Relaxed structures from a DFT study of Cl at the coincidence interface of Rh(111) with N-terminated TiN(111)

They can include metastable forms and reference structures, such as a clean host or a free molecule. Learned potentials proposed many of the starting structures, and made any amorphous part.

A periodic cell (ClN52Rh95Ti39), relaxed in r2SCAN with the first 42 atoms held:
187
Lattice="10.7495 0 0 -5.3747 9.3093 0 -5.3747 3.1031 21.6533" pbc="T T T"
Ti 5.374 3.112 17.783
Ti -2.484 3.81 17.783
Ti 0.38 4.551 17.793
Ti 3.301 5.223 17.793
Ti -4.519 5.936 17.786
Ti -1.626 6.723 17.834
Ti 1.259 7.416 17.793
Ti -6.606 8.067 17.834
Ti -0.823 9.596 17.786
Ti -8.7 10.267 17.783
Ti -5.842 10.967 17.786
Ti -2.952 11.709 17.834
Ti -3.728 8.833 17.927
N 0.761 2.892 18.72
N 3.7 3.566 18.724
N -1.254 5.034 18.724
N 1.647 5.73 18.673
N -6.202 6.382 18.72
N -0.368 7.916 18.72
N 2.494 8.59 18.724
N -3.282 7.118 18.843
N -5.437 9.304 18.843
N -2.466 10.077 18.843
N -4.146 4.289 18.853
N 0.416 10.743 18.853
N -7.455 11.467 18.853
Rh -2.357 3.338 20.601
Rh 0.396 3.372 20.629
Rh 3.08 3.438 20.626
Rh -5.03 3.458 20.601
Rh -1.055 5.634 20.626
Rh -6.436 5.826 20.629
Rh -3.788 5.757 20.551
Rh -2.447 7.959 20.623
Rh 0.23 7.992 20.629
Rh -7.835 8.117 20.626
Rh -5.126 8.16 20.623
Rh -1.035 10.319 20.551
Rh -9.172 10.393 20.601
Rh -6.362 10.422 20.551
Rh -3.612 10.38 20.623
Rh 1.647 5.73 20.652
Rh 0.309 1.849 1.133
Rh 2.995 1.815 1.132
Rh 1.635 4.15 1.125
Rh 4.343 4.13 1.149
Rh -2.377 6.523 1.134
Rh 0.327 6.537 1.131
Rh 3.045 6.472 1.129
Rh 5.7 6.479 1.136
Rh -1.007 8.832 1.137
Rh 4.383 8.821 1.134
Rh 5.705 1.836 1.155
Rh 8.388 1.849 1.156
Rh -1.043 4.2 1.153
Rh 7.037 4.166 1.158
Rh -3.708 8.823 1.156
Rh 1.707 8.83 1.151
Rh -0.998 1.054 3.325
Rh 1.686 1.058 3.32
Rh 4.368 1.061 3.331
Rh 7.061 1.054 3.332
Rh -2.339 3.392 3.34
Rh 0.35 3.389 3.315
Rh 3.027 3.388 3.33
Rh 5.715 3.389 3.339
Rh -3.684 5.719 3.332
Rh -1.001 5.721 3.337
Rh 1.684 5.708 3.313
Rh 4.371 5.716 3.323
Rh -5.031 8.04 3.323
Rh -2.347 8.043 3.325
Rh 0.339 8.036 3.322
Rh 3.031 8.03 3.331
Rh -0.986 2.598 5.512
Rh 1.704 2.603 5.511
Rh 4.393 2.609 5.529
Rh 7.077 2.604 5.524
Rh -2.337 4.929 5.539
Rh 0.354 4.922 5.504
Rh 3.047 4.93 5.508
Rh 5.74 4.932 5.523
Rh -3.672 7.26 5.528
Rh -0.994 7.266 5.53
Rh 1.693 7.251 5.504
Rh 4.392 7.259 5.526
Rh -5.012 9.583 5.524
Rh -2.329 9.589 5.532
Rh 0.35 9.596 5.509
Rh 3.047 9.586 5.508
Rh 1.662 8.722 7.636
Rh -2.231 1.817 7.683
Rh 0.421 1.81 7.703
Rh 3.073 1.846 7.72
Rh 5.691 1.881 7.734
Rh -0.946 4.124 7.704
Rh 1.726 4.154 7.694
Rh 4.414 4.196 7.707
Rh 0.349 6.445 7.694
Rh -4.99 6.494 7.717
Rh -2.312 6.473 7.722
Rh 3.045 6.471 7.697
Rh -6.336 8.778 7.708
Rh -3.654 8.807 7.696
Rh -1.012 8.812 7.744
Rh -3.625 4.175 7.752
Cl 1.792 10.246 9.408
Rh -2.221 3.266 9.913
Rh 0.468 3.31 9.886
Rh 3.144 3.439 9.883
Rh -0.965 5.577 9.896
Rh 1.703 5.701 9.864
Rh 4.387 5.814 9.902
Rh 0.228 7.926 9.908
Rh -4.995 8.044 9.899
Rh -2.353 7.988 9.914
Rh 2.995 8.047 9.885
Rh -6.183 10.292 9.95
Rh -3.525 10.357 9.917
Rh 5.799 3.525 9.95
Rh -3.606 5.701 9.963
Rh -0.897 10.436 10.013
N -2.106 2.197 11.715
N -4.199 4.349 11.696
N -3.336 7.18 11.658
N -5.419 9.31 11.668
N -2.542 10.025 11.712
N 0.298 10.74 11.75
N 0.762 2.894 11.818
N 3.631 3.565 11.82
N -1.284 5.092 11.809
N 1.627 5.745 11.846
N 4.533 6.438 11.801
N -0.437 7.902 11.797
N 2.473 8.59 11.784
Ti 6.958 2.636 12.63
Ti 4.063 1.879 12.748
Ti -0.903 3.4 12.691
Ti 2.003 4.066 12.733
Ti 4.888 4.755 12.703
Ti -2.967 5.529 12.75
Ti -0.028 6.247 12.729
Ti 2.887 6.949 12.716
Ti -4.997 7.665 12.747
Ti -2.118 8.352 12.746
Ti 0.812 9.098 12.689
Ti -7.058 9.831 12.688
Ti -4.18 10.519 12.728
N 5.341 3.114 14.049
N -2.521 3.835 14.038
N 2.032 10.285 14.032
N 2.432 2.39 14.086
N 0.378 4.548 14.092
N 3.28 5.263 14.091
N -4.574 5.989 14.061
N -1.69 6.704 14.074
N 1.212 7.417 14.086
N -6.636 8.13 14.064
N -3.756 8.843 14.064
N -0.873 9.558 14.071
N -5.823 10.98 14.057
Ti -4.163 4.297 15.245
Ti 0.4 10.755 15.246
Ti -7.481 11.482 15.236
Ti 0.777 2.863 15.268
Ti 3.698 3.562 15.27
Ti -1.288 5.039 15.263
Ti 1.634 5.743 15.262
Ti -6.202 6.442 15.265
Ti -3.331 7.186 15.296
Ti -0.442 7.91 15.267
Ti 2.478 8.622 15.252
Ti -5.396 9.307 15.283
Ti -2.531 10.026 15.293
N 2.041 4.061 16.439
N -0.022 6.219 16.438
N 2.879 6.933 16.434
N -3.742 2.632 16.465
N -0.861 3.345 16.456
N 4.947 4.773 16.457
N -2.918 5.49 16.47
N -4.975 7.651 16.499
N -2.096 8.366 16.503
N 0.81 9.09 16.454
N -7.054 9.803 16.465
N -4.159 10.501 16.498
N -1.255 11.225 16.471

A periodic cell (ClN52Rh95Ti39), relaxed in r2SCAN with the first 42 atoms held:
187
Lattice="10.7495 0 0 -5.3747 9.3093 0 -5.3747 3.1031 21.6533" pbc="T T T"
Ti 5.374 3.112 17.783
Ti -2.484 3.81 17.783
Ti 0.38 4.551 17.793
Ti 3.301 5.223 17.793
Ti -4.519 5.936 17.786
Ti -1.626 6.723 17.834
Ti 1.259 7.416 17.793
Ti -6.606 8.067 17.834
Ti -0.823 9.596 17.786
Ti -8.7 10.267 17.783
Ti -5.842 10.967 17.786
Ti -2.952 11.709 17.834
Ti -3.728 8.833 17.927
N 0.761 2.892 18.72
N 3.7 3.566 18.724
N -1.254 5.034 18.724
N 1.647 5.73 18.673
N -6.202 6.382 18.72
N -0.368 7.916 18.72
N 2.494 8.59 18.724
N -3.282 7.118 18.843
N -5.437 9.304 18.843
N -2.466 10.077 18.843
N -4.146 4.289 18.853
N 0.416 10.743 18.853
N -7.455 11.467 18.853
Rh -2.357 3.338 20.601
Rh 0.396 3.372 20.629
Rh 3.08 3.438 20.626
Rh -5.03 3.458 20.601
Rh -1.055 5.634 20.626
Rh -6.436 5.826 20.629
Rh -3.788 5.757 20.551
Rh -2.447 7.959 20.623
Rh 0.23 7.992 20.629
Rh -7.835 8.117 20.626
Rh -5.126 8.16 20.623
Rh -1.035 10.319 20.551
Rh -9.172 10.393 20.601
Rh -6.362 10.422 20.551
Rh -3.612 10.38 20.623
Rh 1.647 5.73 20.652
Rh 2.97 1.83 1.131
Rh 0.286 1.861 1.133
Rh -1.065 4.213 1.143
Rh 1.606 4.166 1.127
Rh -2.4 6.536 1.131
Rh 3.021 6.485 1.127
Rh 5.676 6.492 1.133
Rh 0.305 6.551 1.127
Rh -1.029 8.846 1.133
Rh 1.685 8.842 1.149
Rh 4.361 8.833 1.134
Rh 5.682 1.85 1.153
Rh 8.366 1.86 1.154
Rh 4.316 4.145 1.152
Rh 7.012 4.178 1.153
Rh -3.731 8.837 1.157
Rh -1.044 1.072 3.33
Rh 1.638 1.079 3.322
Rh 4.324 1.083 3.32
Rh 7.022 1.076 3.333
Rh -2.38 3.413 3.328
Rh 0.298 3.411 3.312
Rh 2.975 3.412 3.329
Rh 5.671 3.416 3.332
Rh -3.728 5.744 3.324
Rh -1.041 5.743 3.328
Rh 1.642 5.737 3.32
Rh 4.326 5.741 3.32
Rh -5.076 8.061 3.323
Rh -2.387 8.065 3.321
Rh 0.3 8.059 3.317
Rh 2.988 8.056 3.332
Rh -1.052 2.625 5.511
Rh 1.625 2.633 5.512
Rh 4.327 2.645 5.496
Rh 7.022 2.641 5.516
Rh -2.389 4.961 5.513
Rh 0.289 4.954 5.501
Rh 2.984 4.967 5.51
Rh 5.679 4.968 5.515
Rh -3.732 7.296 5.526
Rh -1.047 7.294 5.523
Rh 1.64 7.295 5.514
Rh 4.332 7.291 5.521
Rh -5.079 9.611 5.533
Rh -2.391 9.62 5.517
Rh 0.297 9.624 5.497
Rh 2.983 9.618 5.535
Rh 5.699 1.94 7.635
Rh 0.296 1.826 7.727
Rh 8.353 1.824 7.726
Rh 2.928 1.916 7.655
Rh -1.021 4.148 7.697
Rh -3.689 4.222 7.712
Rh 1.634 4.199 7.69
Rh 4.34 4.251 7.706
Rh -2.37 6.5 7.697
Rh 0.301 6.49 7.691
Rh 2.978 6.529 7.7
Rh 5.683 6.557 7.711
Rh -3.735 8.842 7.718
Rh -1.071 8.792 7.698
Rh 1.599 8.839 7.717
Rh 4.308 8.84 7.729
Cl -1.025 10.532 9.434
Rh -2.365 3.324 9.873
Rh 0.375 3.327 9.886
Rh 3.054 3.517 9.887
Rh 5.764 3.615 9.935
Rh -1.032 5.62 9.885
Rh -3.676 5.749 9.882
Rh 1.647 5.72 9.868
Rh 4.354 5.869 9.889
Rh 0.23 7.942 9.89
Rh -2.445 7.961 9.937
Rh 2.884 8.11 9.896
Rh -5.117 8.177 9.932
Rh 1.431 10.4 9.934
Rh -6.538 10.382 9.962
Rh -3.636 10.362 9.963
N -2.009 2.143 11.684
N -4.168 4.306 11.731
N -3.304 7.166 11.685
N -5.375 9.278 11.7
N 0.805 2.862 11.793
N 3.679 3.511 11.793
N -1.253 5.071 11.799
N 1.65 5.719 11.85
N 4.549 6.407 11.807
N -0.406 7.902 11.792
N 2.54 8.562 11.81
N -2.539 10.014 11.753
N 0.439 10.706 11.783
Ti 7.05 2.614 12.633
Ti 4.13 1.837 12.728
Ti -0.84 3.386 12.687
Ti 2.046 4.03 12.725
Ti 4.923 4.718 12.692
Ti -2.935 5.518 12.731
Ti -0.007 6.235 12.724
Ti 2.913 6.9 12.733
Ti -4.971 7.633 12.744
Ti -2.078 8.358 12.736
Ti 0.872 9.061 12.686
Ti -6.981 9.788 12.745
Ti -4.137 10.491 12.747
N 5.373 3.091 14.044
N -2.486 3.81 14.035
N 2.464 2.37 14.081
N 0.406 4.531 14.083
N 3.307 5.236 14.087
N -4.546 5.967 14.064
N -1.668 6.69 14.072
N 1.237 7.397 14.089
N -6.606 8.109 14.077
N -3.732 8.821 14.081
N -0.84 9.543 14.068
N 2.075 10.262 14.05
N -5.794 10.969 14.072
Ti -4.143 4.277 15.24
Ti 0.425 10.739 15.246
Ti -7.455 11.467 15.247
Ti 0.797 2.845 15.266
Ti 3.72 3.546 15.263
Ti -1.271 5.017 15.261
Ti 1.646 5.719 15.262
Ti -6.184 6.426 15.264
Ti -3.306 7.165 15.3
Ti -0.42 7.895 15.263
Ti 2.5 8.602 15.269
Ti -5.371 9.289 15.3
Ti -2.506 10.017 15.299
N 2.058 4.051 16.437
N -0.008 6.208 16.436
N 2.893 6.917 16.437
N -3.727 2.624 16.467
N -0.845 3.337 16.458
N 4.964 4.761 16.457
N -2.904 5.48 16.47
N -4.96 7.639 16.502
N -2.081 8.355 16.501
N 0.824 9.078 16.457
N -7.04 9.792 16.471
N -4.141 10.49 16.504
N -1.237 11.215 16.47

A periodic cell (ClN52Rh95Ti39), relaxed in r2SCAN with the first 42 atoms held:
187
Lattice="10.7495 0 0 -5.3747 9.3093 0 -5.3747 3.1031 21.6533" pbc="T T T"
Ti 5.374 3.112 17.783
Ti -2.484 3.81 17.783
Ti 0.38 4.551 17.793
Ti 3.301 5.223 17.793
Ti -4.519 5.936 17.786
Ti -1.626 6.723 17.834
Ti 1.259 7.416 17.793
Ti -6.606 8.067 17.834
Ti -0.823 9.596 17.786
Ti -8.7 10.267 17.783
Ti -5.842 10.967 17.786
Ti -2.952 11.709 17.834
Ti -3.728 8.833 17.927
N 0.761 2.892 18.72
N 3.7 3.566 18.724
N -1.254 5.034 18.724
N 1.647 5.73 18.673
N -6.202 6.382 18.72
N -0.368 7.916 18.72
N 2.494 8.59 18.724
N -3.282 7.118 18.843
N -5.437 9.304 18.843
N -2.466 10.077 18.843
N -4.146 4.289 18.853
N 0.416 10.743 18.853
N -7.455 11.467 18.853
Rh -2.357 3.338 20.601
Rh 0.396 3.372 20.629
Rh 3.08 3.438 20.626
Rh -5.03 3.458 20.601
Rh -1.055 5.634 20.626
Rh -6.436 5.826 20.629
Rh -3.788 5.757 20.551
Rh -2.447 7.959 20.623
Rh 0.23 7.992 20.629
Rh -7.835 8.117 20.626
Rh -5.126 8.16 20.623
Rh -1.035 10.319 20.551
Rh -9.172 10.393 20.601
Rh -6.362 10.422 20.551
Rh -3.612 10.38 20.623
Rh 1.647 5.73 20.652
Rh 0.295 1.842 1.134
Rh 2.981 1.808 1.13
Rh 5.689 1.826 1.146
Rh 1.617 4.143 1.127
Rh 4.327 4.12 1.146
Rh -2.39 6.515 1.135
Rh 0.314 6.529 1.127
Rh 3.03 6.462 1.13
Rh 5.687 6.471 1.132
Rh -1.02 8.825 1.129
Rh 1.693 8.819 1.148
Rh 4.369 8.813 1.129
Rh 8.373 1.841 1.154
Rh -1.057 4.193 1.15
Rh 7.023 4.158 1.153
Rh -3.722 8.817 1.153
Rh -1.028 1.041 3.322
Rh 1.658 1.047 3.319
Rh 4.341 1.046 3.323
Rh 7.032 1.04 3.326
Rh -2.361 3.375 3.337
Rh 0.322 3.376 3.321
Rh 2.998 3.374 3.328
Rh 5.692 3.369 3.328
Rh -3.703 5.701 3.325
Rh -1.02 5.705 3.335
Rh 1.659 5.698 3.321
Rh 4.347 5.694 3.314
Rh -5.055 8.024 3.309
Rh -2.368 8.03 3.32
Rh 0.314 8.021 3.314
Rh 3.003 8.018 3.326
Rh -1.021 2.575 5.52
Rh 1.663 2.582 5.519
Rh 4.362 2.58 5.516
Rh 7.045 2.576 5.519
Rh -2.358 4.905 5.533
Rh 0.321 4.908 5.513
Rh 3.013 4.904 5.51
Rh 5.711 4.901 5.504
Rh -3.698 7.239 5.507
Rh -1.019 7.247 5.52
Rh 1.658 7.242 5.514
Rh 4.353 7.227 5.485
Rh -5.051 9.563 5.504
Rh -2.365 9.572 5.522
Rh 0.315 9.575 5.503
Rh 3.002 9.565 5.516
Rh 5.736 6.394 7.628
Rh 4.291 8.767 7.624
Rh 8.404 1.746 7.725
Rh 0.355 1.772 7.721
Rh 3.029 1.834 7.713
Rh 5.684 1.815 7.713
Rh -3.639 4.104 7.718
Rh -0.987 4.081 7.715
Rh 1.679 4.131 7.701
Rh 4.376 4.148 7.688
Rh -2.344 6.426 7.735
Rh 0.313 6.441 7.703
Rh 2.992 6.442 7.694
Rh -3.665 8.799 7.666
Rh -1.054 8.784 7.722
Rh 1.607 8.77 7.689
Cl -5.187 7.925 9.46
Rh -2.221 3.119 9.94
Rh 0.43 3.277 9.892
Rh 5.793 3.391 9.854
Rh 3.124 3.452 9.893
Rh -0.994 5.551 9.89
Rh 1.659 5.673 9.87
Rh 4.377 5.774 9.889
Rh -2.422 7.927 9.909
Rh 0.191 7.971 9.9
Rh 2.807 8.028 9.907
Rh -6.261 10.149 9.945
Rh 1.585 10.314 9.864
Rh -3.55 10.37 9.926
Rh -3.579 5.516 10.006
Rh -0.977 10.425 9.962
N -4.181 4.368 11.674
N -3.325 7.202 11.692
N -2.515 10.054 11.695
N 0.371 10.724 11.686
N -2.07 2.22 11.768
N 0.778 2.909 11.823
N 3.656 3.574 11.817
N -1.26 5.098 11.818
N 4.548 6.464 11.794
N -0.415 7.912 11.807
N 2.504 8.605 11.802
N -5.418 9.389 11.773
N 1.64 5.752 11.85
Ti 6.985 2.67 12.627
Ti 4.1 1.89 12.733
Ti -0.867 3.425 12.722
Ti 2.029 4.073 12.736
Ti 4.908 4.786 12.693
Ti -2.941 5.556 12.745
Ti -0.013 6.258 12.737
Ti 2.906 6.945 12.72
Ti -4.98 7.702 12.728
Ti -2.1 8.37 12.734
Ti 0.844 9.091 12.7
Ti -7.025 9.856 12.733
Ti -4.16 10.538 12.738
N 5.363 3.127 14.031
N -2.509 3.85 14.049
N 2.043 10.296 14.042
N 2.46 2.4 14.081
N 0.394 4.56 14.101
N 3.296 5.273 14.086
N -4.56 6 14.059
N -1.677 6.715 14.075
N 1.228 7.425 14.09
N -6.622 8.14 14.075
N -3.739 8.857 14.067
N -0.854 9.57 14.062
N -5.806 11.005 14.087
Ti -4.155 4.305 15.243
Ti 0.409 10.766 15.242
Ti 0.796 2.874 15.278
Ti 3.718 3.572 15.266
Ti -1.28 5.046 15.272
Ti 1.644 5.751 15.264
Ti -6.189 6.453 15.264
Ti -3.321 7.197 15.293
Ti -0.432 7.923 15.268
Ti 2.485 8.63 15.261
Ti -5.384 9.317 15.296
Ti -2.511 10.041 15.293
Ti -7.479 11.494 15.253
N 2.053 4.068 16.439
N -0.014 6.226 16.439
N 2.888 6.938 16.437
N -3.736 2.639 16.468
N -0.852 3.353 16.459
N 4.957 4.78 16.457
N -2.912 5.497 16.471
N -4.966 7.658 16.502
N -2.088 8.372 16.501
N 0.815 9.096 16.456
N -7.047 9.809 16.471
N -4.147 10.507 16.502
N -1.246 11.232 16.471

A periodic cell (ClN52Rh95Ti39), relaxed in r2SCAN with the first 42 atoms held:
187
Lattice="10.7495 0 0 -5.3747 9.3093 0 -5.3747 3.1031 21.6533" pbc="T T T"
Ti 5.374 3.112 17.783
Ti -2.484 3.81 17.783
Ti 0.38 4.551 17.793
Ti 3.301 5.223 17.793
Ti -4.519 5.936 17.786
Ti -1.626 6.723 17.834
Ti 1.259 7.416 17.793
Ti -6.606 8.067 17.834
Ti -0.823 9.596 17.786
Ti -8.7 10.267 17.783
Ti -5.842 10.967 17.786
Ti -2.952 11.709 17.834
Ti -3.728 8.833 17.927
N 0.761 2.892 18.72
N 3.7 3.566 18.724
N -1.254 5.034 18.724
N 1.647 5.73 18.673
N -6.202 6.382 18.72
N -0.368 7.916 18.72
N 2.494 8.59 18.724
N -3.282 7.118 18.843
N -5.437 9.304 18.843
N -2.466 10.077 18.843
N -4.146 4.289 18.853
N 0.416 10.743 18.853
N -7.455 11.467 18.853
Rh -2.357 3.338 20.601
Rh 0.396 3.372 20.629
Rh 3.08 3.438 20.626
Rh -5.03 3.458 20.601
Rh -1.055 5.634 20.626
Rh -6.436 5.826 20.629
Rh -3.788 5.757 20.551
Rh -2.447 7.959 20.623
Rh 0.23 7.992 20.629
Rh -7.835 8.117 20.626
Rh -5.126 8.16 20.623
Rh -1.035 10.319 20.551
Rh -9.172 10.393 20.601
Rh -6.362 10.422 20.551
Rh -3.612 10.38 20.623
Rh 1.647 5.73 20.652
Rh 2.99 1.834 1.13
Rh 0.31 1.866 1.125
Rh 1.625 4.171 1.127
Rh -2.382 6.539 1.136
Rh 3.039 6.491 1.129
Rh 5.694 6.495 1.135
Rh 0.322 6.556 1.129
Rh -1.012 8.85 1.136
Rh 4.379 8.838 1.133
Rh 5.699 1.853 1.157
Rh 8.383 1.866 1.155
Rh 4.335 4.148 1.15
Rh -1.049 4.22 1.152
Rh 7.03 4.183 1.156
Rh -3.713 8.841 1.153
Rh 1.702 8.849 1.15
Rh -1.004 1.088 3.317
Rh 1.677 1.087 3.321
Rh 4.355 1.093 3.33
Rh 7.053 1.089 3.334
Rh -2.351 3.424 3.336
Rh 0.336 3.418 3.313
Rh 3.011 3.419 3.328
Rh 5.7 3.422 3.338
Rh -3.696 5.749 3.331
Rh 1.674 5.743 3.321
Rh 4.359 5.747 3.321
Rh -1.009 5.752 3.337
Rh -5.039 8.069 3.322
Rh -2.356 8.073 3.324
Rh 0.331 8.069 3.317
Rh 3.026 8.068 3.329
Rh -1.002 2.641 5.504
Rh 1.679 2.64 5.507
Rh 4.373 2.648 5.527
Rh 7.06 2.654 5.526
Rh -2.351 4.979 5.535
Rh 0.335 4.97 5.519
Rh 3.033 4.973 5.513
Rh 5.723 4.976 5.518
Rh -3.685 7.304 5.532
Rh -1.004 7.31 5.525
Rh 1.689 7.304 5.49
Rh 4.382 7.3 5.522
Rh -5.027 9.629 5.518
Rh -2.346 9.63 5.531
Rh 0.336 9.64 5.503
Rh 3.035 9.638 5.521
Rh 1.717 8.898 7.62
Rh 0.376 1.848 7.71
Rh -2.321 1.861 7.707
Rh 3.045 1.899 7.717
Rh 5.698 1.926 7.724
Rh -3.646 4.241 7.729
Rh -0.972 4.165 7.699
Rh 1.705 4.184 7.69
Rh 4.398 4.241 7.705
Rh -2.323 6.537 7.744
Rh 0.348 6.466 7.665
Rh 3.044 6.526 7.697
Rh -5.011 6.556 7.719
Rh -6.354 8.854 7.703
Rh -3.675 8.855 7.71
Rh -1.049 8.889 7.727
Cl 0.538 8.043 9.466
Rh -2.276 3.338 9.883
Rh 0.426 3.356 9.89
Rh 3.108 3.493 9.89
Rh 5.808 3.58 9.922
Rh -0.999 5.612 9.911
Rh 1.73 5.685 9.862
Rh -3.621 5.793 9.944
Rh 4.412 5.846 9.895
Rh 3.024 8.114 9.887
Rh -5.069 8.168 9.927
Rh -6.411 10.39 9.93
Rh -3.589 10.403 9.914
Rh 1.632 10.521 9.87
Rh -2.352 8.059 9.971
Rh -0.971 10.556 9.961
N -2.051 2.149 11.692
N -4.2 4.303 11.722
N -3.325 7.149 11.676
N -5.389 9.29 11.686
N -2.528 10.006 11.687
N 0.351 10.647 11.66
N 0.775 2.87 11.806
N 3.639 3.536 11.816
N -1.281 5.06 11.81
N 1.609 5.73 11.843
N 4.533 6.405 11.809
N 2.478 8.566 11.794
N -0.483 7.865 11.88
Ti 6.98 2.581 12.592
Ti 4.083 1.846 12.736
Ti -0.879 3.377 12.696
Ti 2.008 4.051 12.731
Ti 4.895 4.719 12.706
Ti -2.968 5.494 12.737
Ti -0.052 6.24 12.748
Ti 2.88 6.909 12.704
Ti -4.993 7.629 12.738
Ti 0.799 9.019 12.721
Ti -7.021 9.779 12.713
Ti -4.159 10.5 12.733
Ti -2.107 8.331 12.765
N 5.354 3.083 14.032
N -2.513 3.806 14.034
N 2.036 10.262 14.024
N 2.449 2.369 14.073
N 0.381 4.526 14.097
N 3.283 5.241 14.089
N -4.567 5.967 14.063
N -1.698 6.676 14.095
N 1.221 7.393 14.093
N -6.631 8.111 14.065
N -3.751 8.822 14.077
N -0.867 9.546 14.071
N -5.811 10.959 14.058
Ti -4.161 4.27 15.24
Ti 0.408 10.742 15.239
Ti -7.477 11.463 15.232
Ti 0.786 2.84 15.265
Ti 3.7 3.544 15.265
Ti -1.285 5.012 15.271
Ti 1.634 5.728 15.261
Ti -6.202 6.426 15.263
Ti -3.331 7.166 15.301
Ti -0.444 7.898 15.283
Ti 2.483 8.606 15.258
Ti -5.389 9.295 15.292
Ti -2.52 10.016 15.297
N 2.048 4.048 16.437
N -0.022 6.205 16.441
N 2.883 6.92 16.436
N -3.738 2.621 16.464
N -0.857 3.332 16.456
N 4.951 4.761 16.454
N -2.918 5.476 16.47
N -4.974 7.639 16.5
N -2.095 8.355 16.507
N 0.813 9.079 16.456
N -7.052 9.792 16.467
N -4.155 10.489 16.503
N -1.25 11.216 16.469
